Relaxed surfaces of GaSc4S3 (R-3m)

Miller indices refer to the conventional cell with roughly a = 3.6 Å, c = 38.2 Å. A slab's termination, or an adsorbate's site, needn't be the most stable one. Unless it was free, the lattice is the bulk crystal's, which may come from another functional.

A (01-18) slab (4 Ga, 12 S and 16 Sc atoms), relaxed in r2SCAN with the first 16 atoms held:
32
Lattice="3.6332 0 0 0 15.4024 0 0 0 23.0648" pbc="T T F"
S 0 1.127 10.122
Sc 1.817 3.001 10.089
Ga 0 5.118 10.213
S 0 12.82 10.213
Sc 1.817 14.65 10.152
Sc 1.817 7.235 10.338
S 0 9.11 10.304
Sc 1.817 10.989 10.274
Sc 0 1.287 12.727
Sc 0 12.936 12.79
S 1.817 14.815 12.76
Ga 1.817 3.404 12.852
S 1.817 7.396 12.943
Sc 0 9.275 12.913
S 1.817 11.106 12.852
Sc 0 5.521 12.976
S 1.817 2.849 7.365
Ga 1.817 6.859 7.409
S 1.817 14.577 7.398
Sc 0 4.729 7.55
S 1.817 10.891 7.545
Sc 0 1.014 7.665
Sc 0 8.996 7.811
Sc 0 12.756 7.768
Sc 1.817 11.169 15.296
Sc 1.817 14.929 15.254
Sc 1.817 7.509 15.4
Sc 1.817 3.794 15.515
S 0 13.034 15.519
Ga 0 1.664 15.656
S 0 5.674 15.7
S 0 9.348 15.667

A (01-15) slab (8 Ga, 24 S and 32 Sc atoms), relaxed in r2SCAN with the first 22 atoms held:
64
Lattice="3.6332 0 0 0 27.8808 0 0 0 26.5612" pbc="T T F"
Sc 1.817 6.981 11.416
Sc 0 20.921 11.416
S 0 5.195 11.823
S 1.817 19.135 11.823
Sc 1.817 3.409 12.23
Sc 0 17.349 12.23
S 0 1.569 12.615
S 1.817 15.51 12.615
Sc 0 13.675 13.002
Sc 1.817 27.616 13.002
Ga 1.817 11.573 13.281
Ga 0 25.514 13.281
Sc 0 9.471 13.559
Sc 1.817 23.411 13.559
S 1.817 7.637 13.946
S 0 21.577 13.946
Sc 0 5.797 14.331
Sc 1.817 19.738 14.331
S 1.817 4.011 14.738
S 0 17.952 14.738
Sc 0 2.225 15.145
Sc 1.817 16.165 15.145
Sc 1.817 25.24 7.723
S 0 23.523 7.906
S 1.817 10.043 8.018
Sc 0 11.789 8.002
Ga 0 27.176 8.249
S 1.817 6.471 8.714
Sc 0 8.321 8.67
Sc 1.817 21.958 8.741
S 0 20.142 8.769
Sc 0 4.776 9.421
Sc 1.817 18.479 9.471
S 1.817 2.939 9.566
S 0 16.642 9.593
Sc 0 1.208 10.149
Sc 1.817 14.835 10.124
Ga 1.817 26.842 10.142
Ga 0 12.786 10.388
Sc 0 24.579 10.522
Sc 1.817 10.641 10.67
S 0 8.831 11.092
S 1.817 22.776 11.087
S 1.817 0.375 15.469
S 0 14.311 15.474
Sc 0 26.446 15.891
Sc 1.817 12.508 16.04
Ga 1.817 24.301 16.173
Sc 1.817 7.998 16.412
Ga 0 10.245 16.42
Sc 0 22.251 16.438
S 0 6.267 16.996
S 1.817 20.445 16.968
Sc 1.817 4.43 17.14
Sc 0 18.608 17.09
S 0 2.735 17.847
Sc 0 15.128 17.821
S 1.817 16.945 17.792
Sc 1.817 0.885 17.891
Ga 1.817 9.911 18.313
S 0 27.044 18.543
Sc 1.817 25.298 18.559
S 1.817 13.564 18.655
Sc 0 11.847 18.838
